Relaxed surfaces of Ba2SnSbO6 (Fm-3m)

Miller indices refer to the conventional cell with roughly a = 8.3 Å. A slab's termination, or an adsorbate's site, needn't be the most stable one. Unless it was free, the lattice is the bulk crystal's, which may come from another functional.

A (111) slab (12 Ba, 36 O, 6 Sb and 6 Sn atoms), relaxed in r2SCAN:
60
Lattice="5.9242 0 0 0 10.261 0 0 0 30.3113" pbc="T T F"
Sn 0 0.012 8.096
Ba 0 3.708 9.171
Ba 2.962 8.222 9.207
O 1.487 0.772 9.306
O 4.437 0.772 9.306
O 2.962 3.288 9.318
O 0 8.582 9.293
O 1.426 6.062 9.374
O 4.498 6.062 9.374
Sb 2.962 1.674 10.312
Sb 0 6.874 10.366
Ba 2.962 5.063 11.37
Ba 0 0.025 11.588
O 2.962 0.06 11.578
O 1.492 2.513 11.586
O 4.432 2.513 11.586
O 0 5.162 11.621
O 1.432 7.732 11.595
O 4.493 7.732 11.595
Sn 0 3.414 12.756
Sn 2.962 8.557 12.772
Ba 2.962 1.73 13.928
Ba 0 6.82 13.943
O 0 1.698 14.003
O 1.494 4.269 14.004
O 4.43 4.269 14.004
O 2.962 6.82 13.986
O 1.467 9.428 13.989
O 4.457 9.428 13.989
Sb 0 0 15.156
Sb 2.962 5.131 15.156
O 1.467 0.833 16.323
O 4.457 0.833 16.323
O 2.962 3.441 16.326
O 1.494 5.992 16.308
O 4.43 5.992 16.308
O 0 8.563 16.308
Ba 0 3.441 16.368
Ba 2.962 8.531 16.383
Sn 2.962 1.705 17.539
Sn 0 6.847 17.555
O 1.432 2.529 18.717
O 4.493 2.529 18.717
O 0 5.099 18.69
O 1.492 7.748 18.725
O 4.432 7.748 18.725
Ba 0 10.236 18.723
O 2.962 10.201 18.733
Ba 2.962 5.198 18.942
Sb 0 3.387 19.945
Sb 2.962 8.587 19.999
O 1.426 4.199 20.937
O 4.498 4.199 20.937
O 0 1.679 21.019
O 2.962 6.973 20.994
O 1.487 9.489 21.005
O 4.437 9.489 21.005
Ba 2.962 2.039 21.105
Ba 0 6.553 21.14
Sn 0 10.249 22.215

A (111) slab (6 Ba, 18 O, 3 Sb and 3 Sn atoms), relaxed in r2SCAN with the first 10 atoms held:
30
Lattice="5.9242 0 0 -2.9621 5.1305 0 0 0 29.102" pbc="T T F"
O 1.492 0.862 12.746
O 4.432 0.862 12.746
Ba 0 3.42 12.737
O 2.962 3.407 12.746
Sb 2.962 1.71 13.946
O 2.962 0.013 15.146
O 1.492 2.559 15.146
O 4.432 2.559 15.146
Ba 0 0 15.156
Sn 0 3.42 16.365
Ba 0 0 7.845
O -1.443 2.587 8.148
O 1.443 2.587 8.148
O 0 5.087 8.148
Sb 0 3.42 9.067
Ba 2.962 1.71 10.064
O 0 1.759 10.456
O -1.438 4.251 10.456
O 1.438 4.251 10.456
Sn 0 0 11.443
Ba 2.962 1.71 17.518
O 0 1.709 17.642
O -1.482 4.276 17.642
O 1.482 4.276 17.642
Sb 0 0 18.856
Ba 0 3.42 19.811
O 1.504 0.868 19.952
O 4.42 0.868 19.952
O 2.962 3.394 19.952
Sn 2.962 1.71 21.187

A (210) slab (12 Ba, 36 O, 6 Sb and 6 Sn atoms), relaxed in r2SCAN:
60
Lattice="8.3781 0 0 -4.189 9.367 0 0 0 27.0548" pbc="T T F"
Ba 6.234 1.078 8.228
O -0.029 5.688 8.261
O 1.953 7.877 8.78
Sb 4.296 7.604 8.929
O -0.219 2.671 8.978
O 4.367 2.831 9.058
Sn -0.008 7.456 9.073
O -2.068 7.463 9.262
Ba 1.915 4.428 9.395
Ba -1.981 4.635 9.734
O 4.181 0.065 9.859
O 4.138 9.232 10.029
O 3.998 6.358 10.467
Sn 0.032 1.856 10.749
Sb 4.147 1.886 10.745
O 2.126 1.963 10.842
O 6.229 1.765 10.89
O 0.134 6.705 10.974
O 0.006 3.848 11.622
Ba 2.071 8.448 11.7
Ba -2.037 8.495 11.744
O 4.21 3.645 11.78
Sn 4.17 5.597 12.503
O -2.05 5.651 12.5
O 4.116 0.905 12.567
Sb 0.017 5.607 12.619
O 0.076 1.04 12.652
O 2.057 5.588 12.704
O 4.204 7.577 13.362
Ba 2.12 2.829 13.541
Ba 6.259 2.791 13.514
O -0.015 7.41 13.693
O 6.321 0.032 14.351
Sb 8.361 0.013 14.435
O -0.076 4.581 14.402
O 4.262 4.716 14.487
Sn 4.209 0.024 14.552
O -2.139 9.336 14.554
O 4.168 1.975 15.275
Ba -2.152 6.492 15.31
O -0.006 1.772 15.433
Ba 2.118 6.54 15.354
O 4.055 8.282 16.081
O 6.252 3.657 16.213
O 2.149 3.856 16.165
Sb 4.231 3.734 16.309
Sn -0.032 3.764 16.305
O 0.191 8.63 16.588
O 0.052 5.755 17.026
O 4.197 5.555 17.196
Ba 1.981 0.985 17.321
Ba 6.463 1.192 17.659
O -2.121 7.524 17.793
O 4.011 2.789 17.997
Sn 4.197 7.531 17.982
O 0.219 2.95 18.077
Sb -0.107 7.383 18.126
O 2.236 7.11 18.275
Ba 2.144 4.542 18.827
O 4.218 9.299 18.793
